Relaxed structures from a DFT study of cyclo[CCHCHCHCH] adsorbed on Rh(111)

They can include metastable forms and reference structures, such as a clean host or a free molecule. Learned potentials proposed many of the starting structures, and made any amorphous part.

A slab (C5H4Rh64), relaxed in rev-vdW-DF2 with the first 32 atoms held:
73
Lattice="10.7803 0 0 -5.3901 9.336 0 0 0 22.5" pbc="T T F"
Rh 0 1.556 6
Rh 2.695 1.556 6
Rh 5.39 1.556 6
Rh 8.085 1.556 6
Rh -1.347 3.89 6
Rh 1.347 3.89 6
Rh 4.043 3.89 6
Rh 6.738 3.89 6
Rh -2.695 6.224 6
Rh 0 6.224 6
Rh 2.695 6.224 6
Rh 5.39 6.224 6
Rh -4.043 8.558 6
Rh -1.348 8.558 6
Rh 1.348 8.558 6
Rh 4.043 8.558 6
Rh 1.347 0.778 8.2
Rh 4.043 0.778 8.2
Rh 6.738 0.778 8.2
Rh 9.433 0.778 8.2
Rh 0 3.112 8.2
Rh 2.695 3.112 8.2
Rh 5.39 3.112 8.2
Rh 8.085 3.112 8.2
Rh -1.347 5.446 8.2
Rh 1.347 5.446 8.2
Rh 4.043 5.446 8.2
Rh 6.738 5.446 8.2
Rh -2.695 7.78 8.2
Rh 0 7.78 8.2
Rh 2.695 7.78 8.2
Rh 5.39 7.78 8.2
Rh 2.685 0.008 10.359
Rh 5.385 0.014 10.354
Rh 8.088 0.007 10.358
Rh 10.777 0.002 10.357
Rh -1.332 2.321 10.396
Rh 1.32 2.32 10.401
Rh 6.742 2.348 10.37
Rh 4.03 2.35 10.37
Rh -0.006 4.661 10.368
Rh 2.686 4.669 10.37
Rh 5.386 4.695 10.396
Rh 8.081 4.668 10.372
Rh -1.358 7.005 10.363
Rh 1.347 7.005 10.362
Rh 4.046 7.002 10.377
Rh 6.723 7 10.375
Rh 2.722 1.583 12.527
Rh 5.382 1.575 12.527
Rh 8.038 1.591 12.523
Rh -1.346 3.885 12.545
Rh 1.326 3.884 12.539
Rh 4.04 3.924 12.542
Rh 6.722 3.925 12.55
Rh -2.666 6.205 12.528
Rh -0.009 6.228 12.526
Rh 2.65 6.208 12.532
Rh -3.992 8.567 12.488
Rh -1.33 8.57 12.516
Rh 1.31 8.569 12.516
Rh 3.975 8.575 12.491
Rh -0.009 1.51 12.828
Rh 5.383 6.264 12.775
C 5.363 7.724 14.221
C -4.235 8.552 14.544
C 4.188 8.558 14.55
C 0.694 0.59 14.819
C 10.048 0.594 14.824
H -3.325 8.146 14.992
H 3.272 8.158 14.992
H 1.313 1.338 15.316
H 9.434 1.347 15.318

A slab (C5H4Rh64), relaxed in rev-vdW-DF2 with the first 32 atoms held:
73
Lattice="10.7803 0 0 -5.3901 9.336 0 0 0 22.5" pbc="T T F"
Rh 0 1.556 6
Rh 2.695 1.556 6
Rh 5.39 1.556 6
Rh 8.085 1.556 6
Rh -1.347 3.89 6
Rh 1.347 3.89 6
Rh 4.043 3.89 6
Rh 6.738 3.89 6
Rh -2.695 6.224 6
Rh 0 6.224 6
Rh 2.695 6.224 6
Rh 5.39 6.224 6
Rh -4.043 8.558 6
Rh -1.348 8.558 6
Rh 1.348 8.558 6
Rh 4.043 8.558 6
Rh 1.347 0.778 8.2
Rh 4.043 0.778 8.2
Rh 6.738 0.778 8.2
Rh 9.433 0.778 8.2
Rh 0 3.112 8.2
Rh 2.695 3.112 8.2
Rh 5.39 3.112 8.2
Rh 8.085 3.112 8.2
Rh -1.347 5.446 8.2
Rh 1.347 5.446 8.2
Rh 4.043 5.446 8.2
Rh 6.738 5.446 8.2
Rh -2.695 7.78 8.2
Rh 0 7.78 8.2
Rh 2.695 7.78 8.2
Rh 5.39 7.78 8.2
Rh 5.379 0 10.361
Rh 8.084 -0.001 10.361
Rh 1.344 2.336 10.363
Rh 4.037 2.338 10.356
Rh 6.733 2.345 10.357
Rh 9.431 2.334 10.354
Rh -2.696 4.681 10.366
Rh 0.007 4.656 10.388
Rh 2.675 4.656 10.391
Rh 5.38 4.682 10.365
Rh -4.048 7.038 10.411
Rh -1.353 6.999 10.372
Rh 1.342 6.993 10.368
Rh 4.036 6.999 10.369
Rh -2.707 9.328 10.37
Rh 5.39 9.329 10.373
Rh -0.06 1.559 12.488
Rh 2.741 1.551 12.489
Rh 5.409 1.563 12.516
Rh 8.05 1.562 12.515
Rh -1.392 3.914 12.522
Rh 4.064 3.907 12.526
Rh 6.727 3.905 12.531
Rh -2.704 6.241 12.547
Rh 0.004 6.202 12.549
Rh 2.673 6.203 12.545
Rh 5.38 6.242 12.538
Rh -1.324 8.531 12.522
Rh 4.002 8.537 12.527
Rh 1.337 8.556 12.525
Rh 1.337 3.856 12.791
Rh -4.049 8.61 12.841
C 1.343 2.386 14.23
C 2.516 1.549 14.554
C 0.159 1.563 14.55
C 0.616 0.187 14.822
C 2.042 0.179 14.826
H 3.437 1.944 14.989
H -0.755 1.969 14.989
H -2.737 8.761 15.325
H 5.385 8.774 15.315

A slab (C5H4Rh64), relaxed in rev-vdW-DF2 with the first 32 atoms held:
73
Lattice="10.7803 0 0 -5.3901 9.336 0 0 0 22.5" pbc="T T F"
Rh 0 1.556 6
Rh 2.695 1.556 6
Rh 5.39 1.556 6
Rh 8.085 1.556 6
Rh -1.347 3.89 6
Rh 1.347 3.89 6
Rh 4.043 3.89 6
Rh 6.738 3.89 6
Rh -2.695 6.224 6
Rh 0 6.224 6
Rh 2.695 6.224 6
Rh 5.39 6.224 6
Rh -4.043 8.558 6
Rh -1.348 8.558 6
Rh 1.348 8.558 6
Rh 4.043 8.558 6
Rh 1.347 0.778 8.2
Rh 4.043 0.778 8.2
Rh 6.738 0.778 8.2
Rh 9.433 0.778 8.2
Rh 0 3.112 8.2
Rh 2.695 3.112 8.2
Rh 5.39 3.112 8.2
Rh 8.085 3.112 8.2
Rh -1.347 5.446 8.2
Rh 1.347 5.446 8.2
Rh 4.043 5.446 8.2
Rh 6.738 5.446 8.2
Rh -2.695 7.78 8.2
Rh 0 7.78 8.2
Rh 2.695 7.78 8.2
Rh 5.39 7.78 8.2
Rh 0.006 0.004 10.375
Rh 2.681 0.009 10.392
Rh 5.381 0.004 10.358
Rh 8.087 0.003 10.362
Rh -1.348 2.343 10.351
Rh 1.35 2.335 10.367
Rh 4.027 2.339 10.375
Rh 6.732 2.346 10.354
Rh -2.696 4.682 10.364
Rh 0.015 4.655 10.385
Rh 2.676 4.656 10.388
Rh 5.375 4.681 10.374
Rh -4.049 7.027 10.391
Rh -1.353 7.006 10.368
Rh 1.344 6.997 10.365
Rh 4.035 7.005 10.368
Rh -0.064 1.579 12.5
Rh 5.429 1.563 12.514
Rh 8.06 1.565 12.517
Rh -1.39 3.916 12.519
Rh 4.07 3.917 12.532
Rh 6.734 3.906 12.525
Rh -2.707 6.245 12.541
Rh -0.001 6.219 12.535
Rh 2.676 6.221 12.534
Rh 5.385 6.248 12.54
Rh -1.31 8.527 12.518
Rh 4.002 8.549 12.534
Rh 1.345 8.56 12.525
Rh 2.77 1.563 12.611
Rh 1.309 3.871 12.715
Rh -4.078 8.563 12.725
C 1.449 0.559 14.236
C 0.452 1.629 14.5
C 2.752 1.084 14.655
C 1.216 2.897 14.698
C 2.616 2.509 14.793
H 3.608 0.491 14.98
H -0.468 1.431 15.06
H 3.404 3.171 15.159
H 0.824 3.715 15.31

A slab (C5H4Rh64), relaxed in rev-vdW-DF2 with the first 32 atoms held:
73
Lattice="10.7803 0 0 -5.3901 9.336 0 0 0 22.5" pbc="T T F"
Rh 0 1.556 6
Rh 2.695 1.556 6
Rh 5.39 1.556 6
Rh 8.085 1.556 6
Rh -1.347 3.89 6
Rh 1.347 3.89 6
Rh 4.043 3.89 6
Rh 6.738 3.89 6
Rh -2.695 6.224 6
Rh 0 6.224 6
Rh 2.695 6.224 6
Rh 5.39 6.224 6
Rh -4.043 8.558 6
Rh -1.348 8.558 6
Rh 1.348 8.558 6
Rh 4.043 8.558 6
Rh 1.347 0.778 8.2
Rh 4.043 0.778 8.2
Rh 6.738 0.778 8.2
Rh 9.433 0.778 8.2
Rh 0 3.112 8.2
Rh 2.695 3.112 8.2
Rh 5.39 3.112 8.2
Rh 8.085 3.112 8.2
Rh -1.347 5.446 8.2
Rh 1.347 5.446 8.2
Rh 4.043 5.446 8.2
Rh 6.738 5.446 8.2
Rh -2.695 7.78 8.2
Rh 0 7.78 8.2
Rh 2.695 7.78 8.2
Rh 5.39 7.78 8.2
Rh 2.695 0.012 10.366
Rh 10.77 0.014 10.365
Rh 4.037 2.331 10.372
Rh 6.733 2.325 10.368
Rh 9.426 2.331 10.369
Rh 1.342 2.37 10.411
Rh 0 4.661 10.373
Rh 2.683 4.66 10.37
Rh 5.38 4.668 10.361
Rh 8.085 4.667 10.361
Rh -4.047 7.013 10.357
Rh -1.349 7.001 10.355
Rh 1.345 7.004 10.363
Rh 4.037 7.006 10.356
Rh 0.007 9.324 10.388
Rh 2.675 9.324 10.391
Rh 5.394 1.534 12.549
Rh 8.063 1.535 12.545
Rh -0.01 1.574 12.538
Rh 2.686 1.573 12.546
Rh -1.388 3.868 12.527
Rh 4.066 3.863 12.522
Rh 6.728 3.888 12.525
Rh -2.729 6.23 12.516
Rh -0.059 6.226 12.489
Rh 2.742 6.219 12.489
Rh 5.409 6.231 12.516
Rh -4.053 8.573 12.531
Rh -1.392 8.582 12.522
Rh 4.064 8.575 12.526
Rh 1.342 3.941 12.842
Rh 1.337 8.524 12.792
C 1.344 7.05 14.231
C 0.163 6.221 14.552
C 2.52 6.218 14.554
C 0.627 4.847 14.824
C 2.053 4.846 14.826
H -0.753 6.622 14.991
H 3.44 6.618 14.987
H 0.01 4.097 15.319
H 2.668 4.094 15.322

A slab (C5H4Rh64), relaxed in rev-vdW-DF2 with the first 32 atoms held:
73
Lattice="10.7803 0 0 -5.3901 9.336 0 0 0 22.5" pbc="T T F"
Rh 0 1.556 6
Rh 2.695 1.556 6
Rh 5.39 1.556 6
Rh 8.085 1.556 6
Rh -1.347 3.89 6
Rh 1.347 3.89 6
Rh 4.043 3.89 6
Rh 6.738 3.89 6
Rh -2.695 6.224 6
Rh 0 6.224 6
Rh 2.695 6.224 6
Rh 5.39 6.224 6
Rh -4.043 8.558 6
Rh -1.348 8.558 6
Rh 1.348 8.558 6
Rh 4.043 8.558 6
Rh 1.347 0.778 8.2
Rh 4.043 0.778 8.2
Rh 6.738 0.778 8.2
Rh 9.433 0.778 8.2
Rh 0 3.112 8.2
Rh 2.695 3.112 8.2
Rh 5.39 3.112 8.2
Rh 8.085 3.112 8.2
Rh -1.347 5.446 8.2
Rh 1.347 5.446 8.2
Rh 4.043 5.446 8.2
Rh 6.738 5.446 8.2
Rh -2.695 7.78 8.2
Rh 0 7.78 8.2
Rh 2.695 7.78 8.2
Rh 5.39 7.78 8.2
Rh 2.685 0.004 10.363
Rh 5.389 0.003 10.362
Rh 8.088 0.001 10.377
Rh 1.338 2.343 10.359
Rh 4.037 2.348 10.354
Rh 6.74 2.341 10.358
Rh 9.429 2.336 10.356
Rh -2.68 4.655 10.396
Rh -0.027 4.654 10.401
Rh 2.683 4.685 10.37
Rh 5.394 4.682 10.37
Rh -1.354 6.995 10.368
Rh 1.338 7.003 10.37
Rh 4.038 7.03 10.396
Rh 6.734 7.002 10.372
Rh 5.376 9.334 10.375
Rh 0.051 1.566 12.488
Rh 2.712 1.568 12.516
Rh 5.352 1.568 12.517
Rh 8.018 1.574 12.49
Rh 1.374 3.917 12.527
Rh 4.034 3.909 12.527
Rh 6.69 3.925 12.523
Rh -2.694 6.22 12.545
Rh -0.022 6.219 12.539
Rh 2.692 6.259 12.542
Rh 5.375 6.26 12.55
Rh -4.015 8.54 12.528
Rh 1.303 8.543 12.532
Rh -1.357 8.563 12.526
Rh -1.356 3.845 12.825
Rh 4.035 8.599 12.776
C 9.404 0.724 14.221
C -0.195 1.555 14.544
C 8.227 1.557 14.55
C -0.66 2.929 14.818
C 8.694 2.929 14.823
H 0.715 1.151 14.993
H 7.31 1.157 14.99
H -0.044 3.679 15.315
H 8.08 3.683 15.315
